Relaxed surfaces of NiPd2Te2 (C2)

Miller indices refer to the conventional cell with roughly a = 6.5 Å, b = 6.7 Å, c = 4.7 Å, beta = 91.7°. A slab's termination, or an adsorbate's site, needn't be the most stable one. Unless it was free, the lattice is the bulk crystal's, which may come from another functional.

A (001) slab with O added as an adsorbate (Ni4OPd8Te8), relaxed in RPBE with the first 10 atoms held:
21
Lattice="4.5333 4.6681 0 -4.8068 4.6681 0 0 0 21.6138" pbc="T T F"
Te -3.57 5.852 5.814
Te 1.1 5.852 5.814
Pd -1.095 2.399 6.045
Pd -1.232 7.067 6.045
Ni -3.484 3.553 7.093
Ni 1.186 3.553 7.093
Te -1.157 3.66 8.341
Te 3.513 3.66 8.341
Pd -2.605 5.937 8.36
Pd 2.065 5.937 8.36
Te 0.992 1.059 10.769
Pd -1.342 2.408 10.785
Te 0.841 5.729 10.781
Pd -1.464 7.116 10.783
Ni 0.914 8.095 11.977
Ni 1.034 3.378 12.065
Pd -2.563 5.699 13.053
Te 3.437 3.633 13.211
Pd 1.939 5.784 13.175
Te -1.27 3.4 13.316
O -1.425 6.836 14.483

A (001) slab with O added as an adsorbate (Ni4OPd8Te8), relaxed in RPBE with the first 10 atoms held:
21
Lattice="4.5333 4.6681 0 -4.8068 4.6681 0 0 0 21.6138" pbc="T T F"
Te -3.57 5.852 5.814
Te 1.1 5.852 5.814
Pd -1.095 2.399 6.045
Pd -1.232 7.067 6.045
Ni -3.484 3.553 7.093
Ni 1.186 3.553 7.093
Te -1.157 3.66 8.341
Te 3.513 3.66 8.341
Pd -2.605 5.937 8.36
Pd 2.065 5.937 8.36
Pd -1.303 2.407 10.768
Te -3.824 5.678 10.767
Te 0.864 5.713 10.755
Pd -1.471 7.079 10.77
Ni 1.054 3.375 12.006
Ni 0.902 8.023 12.031
Pd 2.163 5.694 13.044
Pd -2.674 5.737 13.111
Te -1.343 8.049 13.305
O 0.018 3.67 13.555
Te -1.88 3.411 13.928

A (001) slab with O added as an adsorbate (Ni4OPd8Te8), relaxed in RPBE with the first 10 atoms held:
21
Lattice="4.5333 4.6681 0 -4.8068 4.6681 0 0 0 21.6138" pbc="T T F"
Te -3.57 5.852 5.814
Te 1.1 5.852 5.814
Pd -1.095 2.399 6.045
Pd -1.232 7.067 6.045
Ni -3.484 3.553 7.093
Ni 1.186 3.553 7.093
Te -1.157 3.66 8.341
Te 3.513 3.66 8.341
Pd -2.605 5.937 8.36
Pd 2.065 5.937 8.36
Te 0.811 1.161 10.61
Pd -1.458 2.605 10.847
Te 0.845 5.56 10.775
Pd -1.485 6.917 10.84
Ni 1.027 3.31 11.963
Ni 0.828 7.349 12.525
Pd 2.744 5.256 12.758
Pd -3.448 5.547 13.12
Te -1.601 7.454 13.474
Te -0.875 2.854 13.603
O -2.82 3.632 13.895

A (001) slab with O2H added as an adsorbate (HNi4O2Pd8Te8), relaxed in RPBE with the first 10 atoms held:
23
Lattice="4.5333 4.6681 0 -4.8068 4.6681 0 0 0 21.6138" pbc="T T F"
Te -3.57 5.852 5.814
Te 1.1 5.852 5.814
Pd -1.095 2.399 6.045
Pd -1.232 7.067 6.045
Ni -3.484 3.553 7.093
Ni 1.186 3.553 7.093
Te -1.157 3.66 8.341
Te 3.513 3.66 8.341
Pd -2.605 5.937 8.36
Pd 2.065 5.937 8.36
Pd -1.297 2.499 10.74
Te 0.973 1.065 10.777
Pd -1.49 7.026 10.771
Te 0.929 5.74 10.873
Ni 1.009 3.477 12.046
Ni 0.841 8.026 12.026
Pd 2.459 5.731 13.099
Te -1.378 3.651 13.183
Pd -2.996 5.747 13.286
Te -1.467 7.915 13.264
O -0.164 1.298 14.435
O -0.184 0.808 15.823
H -0.193 1.657 16.308

A (001) slab with O2H added as an adsorbate (HNi4O2Pd8Te8), relaxed in RPBE with the first 10 atoms held:
23
Lattice="4.5333 4.6681 0 -4.8068 4.6681 0 0 0 21.6138" pbc="T T F"
Te -3.57 5.852 5.814
Te 1.1 5.852 5.814
Pd -1.095 2.399 6.045
Pd -1.232 7.067 6.045
Ni -3.484 3.553 7.093
Ni 1.186 3.553 7.093
Te -1.157 3.66 8.341
Te 3.513 3.66 8.341
Pd -2.605 5.937 8.36
Pd 2.065 5.937 8.36
Te 0.983 1.072 10.774
Pd -1.297 2.487 10.753
Pd -1.473 7.034 10.762
Te 0.939 5.738 10.88
Ni 0.855 8.046 12.026
Ni 1.02 3.453 12.054
Te -1.345 3.608 13.207
Pd 2.357 5.732 13.171
Pd -2.899 5.755 13.227
Te -1.43 7.96 13.257
O 3.338 5.361 15.098
O 0.177 1.144 15.258
H 0.053 2.099 15.441
